Relaxed surfaces of Sc29S35 (R-3)

Miller indices refer to the conventional cell with roughly a = 9.7 Å, c = 44.7 Å. A slab's termination, or an adsorbate's site, needn't be the most stable one. Unless it was free, the lattice is the bulk crystal's, which may come from another functional.

A (2-1-13) slab (105 S and 87 Sc atoms), relaxed in r2SCAN+rVV10 with the first 89 atoms held:
192
Lattice="15.9454 0 0 2.9865 16.6374 0 0 0 29.7032" pbc="T T F"
Sc 8.316 7.094 11.736
S 14.219 13.411 11.672
S 2.475 0.799 11.789
S 9.633 4.824 11.901
Sc 6.765 15.145 11.957
Sc 10.974 2.566 12.115
S 16.808 8.829 12.088
Sc 1.985 6.557 12.247
S 7.973 12.88 12.181
S 12.096 0.294 12.274
Sc 9.18 10.616 12.404
S 3.326 4.299 12.46
Sc 4.643 2.029 12.626
S 10.484 8.324 12.572
Sc 11.904 6.036 12.709
S 17.672 12.349 12.69
S 8.821 16.402 12.842
Sc 2.856 10.163 12.919
S 12.929 3.808 12.978
S 4.194 7.834 13.106
Sc 10.032 14.156 13.056
S 11.341 11.883 13.242
Sc 5.501 5.56 13.278
S 18.528 15.904 13.345
Sc 12.652 9.593 13.369
S 6.691 3.297 13.513
Sc 3.584 13.668 13.639
Sc 7.879 1.034 13.717
S 13.833 7.368 13.679
S 5.04 11.368 13.787
Sc 6.354 9.071 13.948
S 12.2 15.398 13.915
S 16.382 2.784 14.024
Sc 13.617 13.106 14.045
S 7.55 6.817 14.171
Sc 1.476 0.559 14.284
S 14.665 10.812 14.322
Sc 8.748 4.557 14.376
S 5.886 14.901 14.423
Sc 15.945 8.587 14.5
S 10.06 2.273 14.577
Sc 7.198 12.617 14.623
S 1.28 6.362 14.677
Sc 14.469 16.614 14.716
S 8.396 10.356 14.829
Sc 2.329 4.068 14.955
S 15.509 14.39 14.975
S 3.745 1.776 15.084
Sc 9.591 8.102 15.051
S 10.905 5.805 15.212
S 2.112 9.806 15.32
Sc 8.066 16.139 15.282
Sc 12.362 3.506 15.36
S 9.254 13.876 15.486
Sc 3.294 7.581 15.63
S 13.363 1.27 15.654
Sc 10.444 11.613 15.721
S 4.604 5.29 15.758
Sc 5.913 3.018 15.943
S 11.752 9.34 15.893
S 3.016 13.366 16.022
Sc 13.09 7.011 16.081
S 7.125 0.771 16.157
S 14.219 4.824 16.309
Sc 4.042 11.138 16.29
S 5.461 8.849 16.427
Sc 11.302 15.145 16.374
S 12.619 12.875 16.539
Sc 6.765 6.558 16.595
S 0.863 0.242 16.725
S 7.973 4.293 16.819
Sc 13.96 10.617 16.753
S 15.083 8.345 16.912
Sc 4.972 14.608 16.884
Sc 9.18 2.029 17.042
S 6.313 12.35 17.098
S 13.471 16.375 17.21
S 1.727 3.763 17.328
Sc 7.63 10.079 17.263
Sc 14.89 14.087 17.347
S 8.821 7.815 17.48
Sc 2.856 1.576 17.556
S 15.915 11.859 17.615
Sc 10.032 5.569 17.694
S 7.18 15.885 17.744
S 11.341 3.297 17.879
Sc 8.488 13.611 17.916
Sc 12.652 1.006 18.007
S 2.583 7.317 17.983
S 14.034 0.542 7.398
S 15.199 4.15 7.479
S 3.549 12.905 7.775
Sc 18.302 15.153 7.884
S 5.946 8.399 8.105
S 15.851 7.73 8.226
Sc 15.864 2.052 8.288
Sc 4.84 10.727 8.275
S 4.395 16.415 8.421
S 8.413 3.943 8.5
Sc 7.224 6.232 8.67
S 6.883 11.934 8.761
Sc 16.546 5.554 8.917
Sc 5.535 14.095 8.888
S 13.745 16.184 8.936
Sc 9.687 1.767 9.041
S 2.177 3.253 9.145
S 16.577 11.251 9.06
S 9.298 7.436 9.211
Sc 7.916 9.656 9.273
S 7.672 15.424 9.398
Sc 3.379 0.985 9.512
S 11.759 2.88 9.65
Sc 10.481 5.121 9.606
Sc 17.23 9.021 9.632
Sc 12.96 0.519 9.755
S 2.932 6.798 9.777
S 10.128 10.919 9.843
Sc 8.766 13.143 9.886
S 5.466 2.3 10.095
Sc 4.18 4.536 10.146
S 17.258 14.908 10.058
Sc 2.264 12.502 10.22
S 12.48 6.409 10.28
Sc 11.351 8.619 10.258
Sc 6.611 0.022 10.547
S 3.75 10.315 10.463
S 10.933 14.409 10.528
S 15.093 1.74 10.638
Sc 5.065 8.048 10.567
S 6.261 5.826 10.885
Sc 12.205 12.128 10.926
Sc 7.49 3.599 10.982
S 13.322 9.918 10.965
Sc 3.367 16.154 11.007
S 4.605 13.851 11.187
S 8.762 1.308 11.294
S 15.98 5.31 11.324
Sc 5.93 11.622 11.252
Sc 13.116 15.614 11.327
Sc 1.05 3.095 11.639
S 7.096 9.354 11.569
S 9.701 11.348 18.097
S 16.817 15.411 18.334
S 5.048 2.752 18.373
Sc 10.847 9.068 18.407
Sc 3.523 5.054 18.549
S 12.2 6.835 18.499
Sc 6.342 0.447 18.672
Sc 13.576 4.545 18.666
Sc 4.58 8.595 18.744
S 3.458 10.802 18.714
S 10.555 14.862 18.774
S 14.652 2.258 18.996
S 5.86 6.306 19.048
Sc 7.179 4.046 19.121
Sc 11.742 12.634 19.073
S 13.041 10.357 19.206
Sc 2.993 16.604 19.189
Sc 5.457 12.089 19.397
S 4.269 14.359 19.374
Sc 14.532 8.15 19.503
Sc 12.621 16.182 19.528
S 8.333 1.764 19.567
S 15.438 5.809 19.757
Sc 8.009 7.563 19.769
S 6.65 9.785 19.824
S 13.858 13.923 19.833
S 2.11 1.119 20.015
Sc 15.475 11.658 20.023
Sc 10.403 3.06 20.146
Sc 6.408 15.554 20.056
S 9.108 5.276 20.243
Sc 8.862 11.053 20.387
S 7.495 13.25 20.446
S 11.639 0.792 20.634
S 16.137 9.442 20.644
Sc 4.137 2.275 20.659
Sc 16.08 15.123 20.706
Sc 11.227 6.61 20.761
S 3.531 4.547 20.938
S 9.887 8.774 20.901
Sc 9.568 14.444 20.984
S 12.383 4.302 21.116
S 5.445 0.11 21.169
Sc 13.927 2.078 21.374
Sc 11.935 9.966 21.394
S 10.861 12.296 21.544
S 16.776 13.012 21.504
S 17.966 16.499 21.558
Sc 14.395 5.508 21.911
S 13.185 7.789 21.936
S 15.161 3.489 22.902

A (2-1-16) slab (105 S and 87 Sc atoms), relaxed in r2SCAN+rVV10:
192
Lattice="16.9034 0 0 5.6345 17.8256 0 0 0 27.2002" pbc="T T F"
S 9.626 11.465 7.294
S 6.413 16.536 7.395
S 4.562 1.556 7.598
S 5.144 5.179 7.723
S 5.487 8.743 7.746
Sc 7.015 6.824 7.793
Sc 7.589 10.334 7.754
S 5.942 12.183 7.918
Sc 2.622 0.043 8.049
Sc 3.247 3.554 8.213
S 19.63 16.733 8.173
S 1.1 2.04 8.295
S 18.452 5.516 8.259
Sc 3.578 7.123 8.349
S 18.813 9.104 8.334
Sc 3.977 10.733 8.372
S 19.228 12.592 8.501
Sc 16.051 0.038 8.555
S 14.481 2.316 8.835
S 14.833 5.904 8.844
Sc 16.461 3.987 8.872
Sc 16.899 7.474 8.95
S 15.242 9.483 8.919
Sc 17.29 11.123 8.978
S 15.969 16.913 8.956
S 15.613 13.095 9.118
Sc 12.483 0.378 9.224
S 10.907 2.637 9.407
Sc 12.913 4.296 9.45
S 11.282 6.243 9.426
Sc 13.304 7.844 9.528
S 12.601 17.207 9.52
S 11.688 9.849 9.637
Sc 13.729 11.455 9.573
Sc 10.072 11.986 9.589
S 12.199 13.475 9.636
Sc 14.189 15.259 9.628
Sc 8.901 0.92 9.799
S 7.3 2.991 9.945
Sc 9.327 4.653 9.937
Sc 9.647 8.17 9.852
Sc 5.302 1.143 10.091
S 7.66 6.585 10.125
S 8.024 10.269 10.226
S 8.495 13.831 10.203
Sc 5.664 5.025 10.305
Sc 6.432 12.49 10.333
Sc 6.031 8.529 10.379
S 8.822 17.627 10.384
S 3.628 3.393 10.659
S 4.013 6.998 10.772
S 4.413 10.649 10.825
S 4.813 14.278 10.845
Sc 1.637 1.685 10.892
Sc 1.971 5.458 10.906
Sc 19.684 12.883 10.945
Sc 19.251 8.966 10.985
S 16.508 0.176 11.058
S 16.907 3.769 11.296
S 17.287 7.394 11.368
S 17.721 11.031 11.413
Sc 14.845 2.051 11.463
Sc 15.296 5.808 11.498
S 18.067 14.656 11.48
S 12.91 0.511 11.631
Sc 15.671 9.346 11.574
Sc 16.146 13.108 11.671
S 13.289 4.128 11.905
S 13.681 7.763 11.947
S 14.101 11.409 12.028
Sc 11.287 2.305 12.143
Sc 11.68 6.169 12.1
S 14.481 15.017 12.052
S 9.26 0.894 12.203
Sc 12.076 9.754 12.25
Sc 12.406 13.503 12.228
S 9.676 4.484 12.4
S 10.053 8.147 12.389
S 10.451 11.799 12.434
S 5.618 1.272 12.615
Sc 7.607 2.71 12.607
Sc 8.021 6.539 12.589
S 10.873 15.393 12.603
Sc 8.865 13.951 12.666
Sc 8.456 10.155 12.785
S 6.044 4.845 12.911
S 6.432 8.54 13.002
S 6.848 12.197 13.031
S 7.204 15.819 13.227
Sc 4.064 3.075 13.264
Sc 4.431 6.91 13.267
Sc 5.22 14.236 13.297
S 1.97 1.633 13.397
Sc 4.82 10.549 13.386
Sc 0 0 13.6
S 2.444 5.233 13.553
S 2.817 8.913 13.6
S 20.094 12.592 13.647
Sc 17.717 7.276 13.814
S 20.567 16.193 13.803
Sc 17.318 3.589 13.903
Sc 18.107 10.916 13.933
Sc 18.474 14.751 13.936
S 15.334 2.006 13.973
S 15.69 5.629 14.169
S 16.105 9.285 14.198
S 16.494 12.981 14.289
Sc 14.082 7.67 14.415
Sc 13.673 3.875 14.534
S 11.665 2.432 14.597
Sc 14.517 11.286 14.611
Sc 14.931 15.116 14.593
S 16.92 16.553 14.585
S 12.087 6.027 14.766
S 12.485 9.678 14.811
S 12.861 13.341 14.8
Sc 10.132 4.322 14.973
Sc 10.462 8.072 14.95
S 13.278 16.932 14.997
S 8.057 2.809 15.148
Sc 10.858 11.656 15.1
Sc 11.251 15.52 15.057
S 8.437 6.417 15.173
S 8.856 10.062 15.253
S 9.248 13.698 15.295
Sc 6.392 4.718 15.529
Sc 6.867 8.479 15.626
S 9.627 17.315 15.57
S 4.47 3.169 15.72
Sc 7.242 12.018 15.702
Sc 7.693 15.775 15.737
S 4.817 6.795 15.787
S 5.251 10.432 15.832
S 5.631 14.057 15.904
S 6.03 17.65 16.142
Sc 3.287 8.86 16.215
Sc 2.854 4.942 16.255
Sc 20.566 12.367 16.294
Sc 20.901 16.141 16.309
S 17.725 3.547 16.356
S 18.125 7.176 16.375
S 18.525 10.827 16.428
S 18.909 14.432 16.542
S 13.716 0.198 16.816
Sc 16.507 9.296 16.822
Sc 16.106 5.335 16.867
Sc 16.873 12.801 16.895
S 14.043 3.994 16.997
S 14.514 7.556 16.974
S 14.878 11.24 17.075
Sc 17.236 16.682 17.109
Sc 12.891 9.655 17.349
Sc 13.211 13.172 17.263
S 15.237 14.835 17.255
Sc 13.637 16.905 17.401
Sc 8.348 2.566 17.572
S 10.338 4.351 17.565
Sc 12.466 5.839 17.611
Sc 8.809 6.371 17.627
S 10.85 7.976 17.563
S 9.937 0.618 17.68
Sc 9.234 9.982 17.672
S 11.256 11.583 17.774
Sc 9.625 13.53 17.75
S 11.63 15.188 17.794
Sc 10.055 17.447 17.977
S 6.925 4.731 18.083
S 6.569 0.913 18.244
Sc 5.248 6.703 18.222
S 7.296 8.343 18.281
Sc 5.639 10.352 18.25
Sc 6.077 13.838 18.328
S 7.704 11.922 18.356
S 8.057 15.51 18.365
Sc 6.487 17.787 18.646
S 3.31 5.234 18.699
Sc 18.561 7.092 18.828
S 3.725 8.721 18.866
Sc 18.96 10.702 18.851
S 4.086 12.309 18.941
S 21.437 15.786 18.906
S 2.907 1.093 19.027
Sc 19.291 14.271 18.988
Sc 19.916 17.782 19.152
S 16.596 5.643 19.283
Sc 14.949 7.491 19.446
Sc 15.523 11.002 19.407
S 17.051 9.082 19.455
S 17.394 12.646 19.477
S 17.976 16.27 19.602
S 16.125 1.29 19.806
S 12.912 6.36 19.906
